Relaxed point defects in Cd3BeSe4 (P-43m)

Each is one defect in a periodic cell, named by the atoms that it adds and removes. Nearby atoms may have rearranged, and its site needn't be the most stable one. Unless it was free, the lattice is the bulk crystal's, which may come from another functional.

O in place of one Se atom (Be6Cd18OSe23, charge +2), relaxed in r2SCAN+rVV10:
48
Lattice="-5.8545 -5.8545 5.8545 -5.8545 5.8545 5.8545 -5.8545 0 -11.709" pbc="T T T"
Se -7.086 1.226 -7.264
Cd -8.473 -2.605 -6.118
Be -11.663 0.034 -5.836
Be -5.793 0.063 -5.814
Cd -8.632 2.745 -5.777
Se -12.923 -1.409 -4.634
Se -7.11 -1.2 -4.47
Se -10.389 1.317 -4.513
Se -4.579 1.402 -4.527
Cd -11.7 2.959 -2.97
Cd -5.845 -2.873 -2.868
Cd -3.051 0.03 -2.909
Cd -8.766 0.082 -2.872
Cd -11.946 -2.573 -2.573
Se -15.876 -1.545 -1.545
Se -13.014 1.325 -1.303
Se -7.173 1.382 -1.261
Se -10.431 4.555 -1.302
Se -4.597 -1.252 -1.241
Se -10.336 -1.181 -1.179
O -16.449 -0.307 -0.379
Be -0.341 -0.11 -0.137
Cd -8.77 -2.861 0.118
Be -5.906 0.046 0.056
Be -11.681 0.105 0.094
Cd -8.811 2.942 0.058
Se -13.07 -1.257 1.293
Se -1.418 -1.328 1.341
Se -7.162 -1.26 1.404
Se -10.407 1.371 1.406
Se -4.637 1.385 1.368
Se -7.246 4.608 1.363
Cd -3.04 0.032 2.888
Cd -6.05 2.932 2.947
Cd -11.727 -2.863 2.965
Cd -5.904 -2.948 2.977
Cd -8.785 0.029 3.002
Cd -14.346 -0.24 3.265
Se -7.312 -4.484 4.561
Se -4.567 -1.316 4.561
Se -10.456 -1.233 4.589
Se -7.197 1.333 4.651
Se -12.988 1.419 4.663
Cd -8.926 -2.894 5.872
Be -11.73 0.034 5.944
Cd -8.905 2.922 5.874
Se -10.43 1.313 7.251
Cd -8.604 0.072 8.598

O in place of one Se atom (Be6Cd18OSe23, charge -2), loosely relaxed in r2SCAN+rVV10:
48
Lattice="-5.8545 -5.8545 5.8545 -5.8545 5.8545 5.8545 -5.8545 0 -11.709" pbc="T T T"
Cd -8.747 -0.081 -8.679
Se -7.06 1.4 -7.284
Se -10.32 -1.423 -7.021
Be -5.855 0.043 -5.923
Cd -8.706 2.937 -5.883
Be -11.642 -5.78 -5.806
Be -11.68 -0.061 -5.82
Cd -9.108 -3.281 -5.34
O -10.787 -4.909 -4.96
Se -7.169 -1.292 -4.654
Se -4.582 1.397 -4.571
Se -12.874 -1.431 -4.464
Se -10.387 1.344 -4.535
Cd -11.172 -3.277 -3.25
Cd -2.997 0.023 -2.989
Cd -5.97 -2.909 -2.942
Cd -14.5 -0.089 -2.865
Cd -8.787 -0.086 -2.949
Cd -11.742 2.944 -2.866
Se -10.337 4.692 -1.448
Se -10.476 -1.28 -1.302
Se -4.557 -1.324 -1.325
Se -7.167 1.314 -1.326
Se -13.106 1.401 -1.193
Cd -8.774 -2.906 -0.109
Cd -8.813 3.004 -0.107
Be -11.748 0.036 0.013
Be -5.837 0.01 0.004
Se -7.141 -1.326 1.308
Se -4.492 1.27 1.337
Se -10.387 1.38 1.3
Se -7.173 4.531 1.311
Se -13.144 -1.165 1.379
Cd -14.974 0.53 2.587
Cd -11.785 -2.835 2.908
Cd -8.793 0.004 2.893
Cd -5.848 2.886 2.912
Cd -5.814 -2.915 2.977
Se -7.221 -4.559 4.473
Se -4.537 4.483 4.503
Se -10.37 -1.316 4.57
Se -12.997 1.253 4.563
Se -7.157 1.263 4.557
Cd -8.716 -2.926 5.881
Be -11.681 0.035 5.891
Cd -8.805 2.888 5.86
Se -7.21 4.493 7.158
Se -10.334 1.261 7.253

O in place of one Se atom (Be6Cd18OSe23, charge -4), loosely relaxed in r2SCAN+rVV10:
48
Lattice="-5.8545 -5.8545 5.8545 -5.8545 5.8545 5.8545 -5.8545 0 -11.709" pbc="T T T"
Cd -8.707 -0.132 -8.649
Se -7.054 1.413 -7.312
Se -10.323 -1.452 -7.016
Be -5.852 0.068 -5.953
Be -11.655 -5.813 -5.834
Be -11.688 -0.076 -5.844
Cd -8.65 2.933 -5.839
Cd -9.061 -3.295 -5.273
O -10.797 -4.958 -5.012
Se -7.174 -1.221 -4.652
Se -10.396 1.319 -4.601
Se -4.561 1.362 -4.594
Se -12.892 -1.434 -4.483
Cd -11.141 -3.25 -3.251
Cd -6.042 -2.912 -2.961
Cd -3.014 -0.031 -3.009
Cd -8.797 -0.012 -2.926
Cd -11.679 2.928 -2.893
Cd -14.461 -0.09 -2.831
Se -10.325 4.749 -1.478
Se -4.576 -1.353 -1.314
Se -10.495 -1.188 -1.262
Se -7.124 1.291 -1.261
Se -13.094 1.456 -1.193
Cd -8.832 3.016 -0.154
Cd -8.81 -2.884 -0.116
Be -5.82 -0.002 0.039
Be -11.76 0.108 0.033
Se -7.143 -1.321 1.324
Se -10.393 1.425 1.314
Se -7.151 4.492 1.316
Se -13.157 -1.086 1.385
Se -4.457 1.228 1.363
Cd -14.953 0.616 2.561
Cd -11.834 -2.865 2.847
Cd -8.847 -0.017 2.883
Cd -5.827 2.857 2.914
Cd -5.836 -2.934 2.988
Se -7.255 -4.592 4.468
Se -7.179 1.238 4.532
Se -4.529 4.461 4.499
Se -10.394 -1.333 4.583
Se -12.984 1.264 4.619
Cd -8.734 -2.934 5.881
Be -11.669 0.026 5.923
Cd -8.818 2.862 5.861
Se -7.209 4.479 7.124
Se -10.33 1.243 7.281

O in place of one Se atom (Be6Cd18OSe23, charge -3, atomic moments summing to 0.5 μB), loosely relaxed in r2SCAN+rVV10:
48
Lattice="-5.8545 -5.8545 5.8545 -5.8545 5.8545 5.8545 -5.8545 0 -11.709" pbc="T T T"
Cd -8.729 -0.102 -8.66
Se -7.061 1.405 -7.291
Se -10.316 -1.441 -7.014
Be -5.855 0.052 -5.935
Cd -8.685 2.932 -5.864
Be -11.664 -5.796 -5.831
Be -11.68 -0.072 -5.829
Cd -9.082 -3.313 -5.309
O -10.811 -4.93 -4.991
Se -7.173 -1.259 -4.653
Se -10.391 1.33 -4.564
Se -4.573 1.38 -4.579
Se -12.877 -1.436 -4.47
Cd -11.159 -3.284 -3.243
Cd -6.003 -2.906 -2.952
Cd -3.005 -0.005 -3.001
Cd -14.475 -0.085 -2.852
Cd -8.792 -0.055 -2.936
Cd -11.715 2.934 -2.881
Se -10.332 4.72 -1.464
Se -4.567 -1.333 -1.317
Se -10.486 -1.235 -1.277
Se -7.146 1.311 -1.295
Se -13.096 1.423 -1.194
Cd -8.795 -2.897 -0.117
Cd -8.827 3.014 -0.128
Be -5.829 0.01 0.021
Be -11.752 0.069 0.028
Se -7.139 -1.324 1.313
Se -4.477 1.255 1.35
Se -10.387 1.405 1.311
Se -7.161 4.51 1.311
Se -13.146 -1.136 1.385
Cd -14.964 0.576 2.567
Cd -11.801 -2.847 2.88
Cd -8.814 -0.004 2.887
Cd -5.833 2.877 2.917
Cd -5.817 -2.92 2.983
Se -7.243 -4.569 4.463
Se -7.165 1.252 4.545
Se -4.529 4.48 4.5
Se -10.38 -1.322 4.575
Se -12.991 1.26 4.585
Cd -8.721 -2.927 5.884
Be -11.677 0.034 5.902
Cd -8.81 2.878 5.863
Se -7.211 4.492 7.144
Se -10.334 1.253 7.263

O in place of one Se atom (Be6Cd18OSe23, charge -1, atomic moments summing to 0.5 μB), loosely relaxed in r2SCAN+rVV10:
48
Lattice="-5.8545 -5.8545 5.8545 -5.8545 5.8545 5.8545 -5.8545 0 -11.709" pbc="T T T"
Se -7.145 -1.289 -10.376
Cd -8.773 -0.072 -8.701
Se -7.089 1.359 -7.248
Se -10.355 -1.407 -7.054
Be -5.869 0.006 -5.896
Cd -8.739 2.926 -5.893
Be -11.69 -0.035 -5.831
Be -11.534 -5.657 -5.675
Cd -9.063 -3.23 -5.515
O -10.649 -4.774 -4.782
Se -7.214 -1.345 -4.627
Se -12.92 -1.402 -4.501
Se -10.391 1.335 -4.532
Se -4.573 1.344 -4.539
Cd -11.379 -3.226 -3.208
Cd -5.913 -2.918 -2.947
Cd -14.559 -0.068 -2.914
Cd -8.78 -0.056 -2.935
Cd -2.94 0.029 -2.922
Cd -11.744 2.935 -2.876
Se -10.466 -1.348 -1.359
Se -10.359 4.655 -1.411
Se -16.235 -1.281 -1.279
Se -4.549 -1.315 -1.311
Se -7.167 1.319 -1.318
Se -13.099 1.359 -1.234
Cd -8.791 -2.928 -0.067
Cd -8.796 2.993 -0.07
Be -11.747 -0.004 -0.025
Be -5.843 0.017 0.014
Se -7.16 -1.323 1.301
Se -13.117 -1.213 1.339
Se -10.393 1.343 1.268
Se -7.165 4.555 1.316
Se -4.521 1.302 1.36
Cd -14.924 0.343 2.625
Cd -11.767 -2.863 2.908
Cd -5.841 -2.92 2.945
Cd -8.786 0.019 2.897
Cd -5.837 2.957 2.96
Se -10.391 -1.298 4.545
Se -13.055 1.267 4.497
Se -7.156 -4.532 4.555
Se -7.154 1.293 4.554
Cd -8.767 -2.921 5.861
Be -11.71 0.034 5.85
Cd -8.755 2.945 5.874
Se -10.355 1.298 7.192

O in place of one Se atom (Be6Cd18OSe23, charge +1, atomic moments summing to 0.4 μB), relaxed in r2SCAN+rVV10:
48
Lattice="-5.8545 -5.8545 5.8545 -5.8545 5.8545 5.8545 -5.8545 0 -11.709" pbc="T T T"
Cd -8.849 -0.005 -8.707
Se -7.044 1.313 -7.287
Se -10.352 -1.387 -7.048
Be -5.838 0.037 -5.88
Be -11.651 -0.012 -5.818
Cd -8.573 2.808 -5.764
Cd -8.826 -2.991 -5.602
Se -12.844 -1.438 -4.543
Se -7.156 -1.248 -4.519
Se -10.378 1.353 -4.511
Se -4.635 1.423 -4.545
Cd -11.366 -2.983 -2.952
Cd -14.39 0.042 -3.045
Cd -5.866 -2.877 -2.881
Cd -8.758 0.059 -2.866
Cd -3.089 0.066 -2.933
Cd -11.702 2.983 -2.907
Se -15.898 -1.524 -1.513
Se -10.367 4.664 -1.384
Se -4.589 -1.26 -1.244
Se -10.383 -1.238 -1.238
Se -13.061 1.396 -1.234
Se -7.159 1.379 -1.248
O -16.459 -0.275 -0.338
Be -0.358 -0.099 -0.121
Be -11.735 0.071 0.044
Cd -8.812 3.009 -0.012
Cd -8.764 -2.858 0.086
Be -5.883 0.047 0.075
Se -1.427 -1.333 1.35
Se -10.404 1.387 1.337
Se -7.146 -1.271 1.415
Se -13.121 -1.156 1.367
Se -4.582 1.36 1.415
Se -7.248 4.618 1.373
Cd -14.741 0.317 2.865
Cd -6.041 2.924 2.944
Cd -5.848 -2.932 3.001
Cd -11.775 -2.811 2.974
Cd -8.806 0.053 2.966
Se -7.321 -4.478 4.548
Se -10.428 -1.238 4.603
Se -7.188 1.308 4.649
Se -13.033 1.377 4.609
Cd -8.869 -2.863 5.935
Be -11.743 0.033 5.92
Cd -8.902 2.902 5.883
Se -10.406 1.272 7.273

O in place of one Se atom (Be12Cd36OSe47), loosely relaxed in r2SCAN+rVV10:
96
Lattice="5.8545 11.709 5.8545 5.8545 5.8545 -11.709 -5.8545 11.709 -5.8545" pbc="T T T"
Be 0.334 17.894 -17.221
O 1.24 18.8 -16.318
Cd 2.696 17.688 -14.863
Cd 2.922 11.717 -14.639
Cd 2.935 23.427 -14.625
Se 1.319 16.299 -13.082
Se 4.448 18.828 -13.113
Se 4.552 13 -13.007
Se 4.554 24.735 -13.007
Be 5.811 17.565 -11.75
Be 5.861 11.677 -11.697
Cd 2.921 14.654 -11.737
Be 0.003 17.557 -11.726
Cd 2.92 20.481 -11.739
Be 5.851 23.403 -11.709
Se 4.588 10.331 -10.385
Se 1.306 13.021 -10.39
Se 7.158 13.016 -10.401
Se -1.314 16.258 -10.405
Se 4.529 16.26 -10.4
Se 1.3 18.867 -10.406
Se 7.154 18.852 -10.407
Se 4.529 22.092 -10.412
Se 7.156 24.723 -10.403
Cd 5.974 8.543 -9.01
Cd 2.952 11.687 -8.789
Cd -0.037 14.629 -8.751
Cd 5.876 14.658 -8.786
Cd 2.904 17.565 -8.77
Cd 5.84 20.477 -8.793
Cd 2.915 23.419 -8.795
Cd 5.822 26.335 -8.779
Cd 8.836 17.618 -8.722
Se 7.139 10.298 -7.28
Se 4.595 7.166 -7.22
Se 1.296 10.404 -7.164
Se 4.564 13.012 -7.183
Se 7.19 16.272 -7.155
Se 4.538 18.862 -7.154
Se 1.304 22.102 -7.168
Se 7.15 22.107 -7.173
Se 4.542 24.71 -7.157
Se -1.37 13.019 -7.112
Se 1.287 16.247 -7.143
Se 10.496 18.89 -7.063
Cd 2.952 8.776 -5.887
Be 5.884 11.66 -5.917
Cd 2.93 14.616 -5.863
Cd 8.776 20.488 -5.891
Be -0.024 11.702 -5.845
Cd 8.868 14.716 -5.827
Be -0.068 17.514 -5.821
Be 5.856 17.557 -5.847
Cd 2.887 20.453 -5.846
Be 5.85 23.404 -5.845
Cd -3.159 14.397 -5.732
Se 4.562 10.393 -4.564
Se 1.3 13.012 -4.551
Se 7.199 13.014 -4.613
Se -1.431 16.151 -4.567
Se 4.529 22.088 -4.552
Se 1.315 7.168 -4.544
Se -1.38 10.442 -4.531
Se 4.54 16.246 -4.546
Se 10.5 16.358 -4.51
Se 1.236 18.869 -4.507
Se 7.165 18.872 -4.547
Cd 5.861 14.598 -2.963
Cd 2.915 5.831 -2.896
Cd -0.034 8.8 -2.931
Cd 5.843 8.762 -2.922
Cd 2.935 11.711 -2.949
Cd -0.032 14.628 -2.931
Cd 8.773 17.539 -2.926
Cd 2.912 17.566 -2.938
Cd 5.849 20.483 -2.928
Cd 2.921 23.392 -2.934
Cd 0.02 20.57 -2.842
Se 1.317 4.475 -1.262
Se 4.525 7.158 -1.289
Se 1.304 10.406 -1.325
Se 4.552 13.007 -1.315
Se 1.294 16.239 -1.324
Se 7.152 16.235 -1.322
Se 4.55 18.855 -1.309
Se 1.336 22.212 -1.208
Cd 2.918 8.802 0.021
Be 5.857 11.702 0.005
Cd 2.915 14.622 -0.013
Cd 8.778 14.63 -0.002
Be 5.859 17.549 0.002
Cd 2.922 20.479 -0.034
Se 4.547 10.419 1.337
Se 7.159 13.018 1.312
Se 4.534 16.25 1.302
Cd 5.815 14.63 2.928
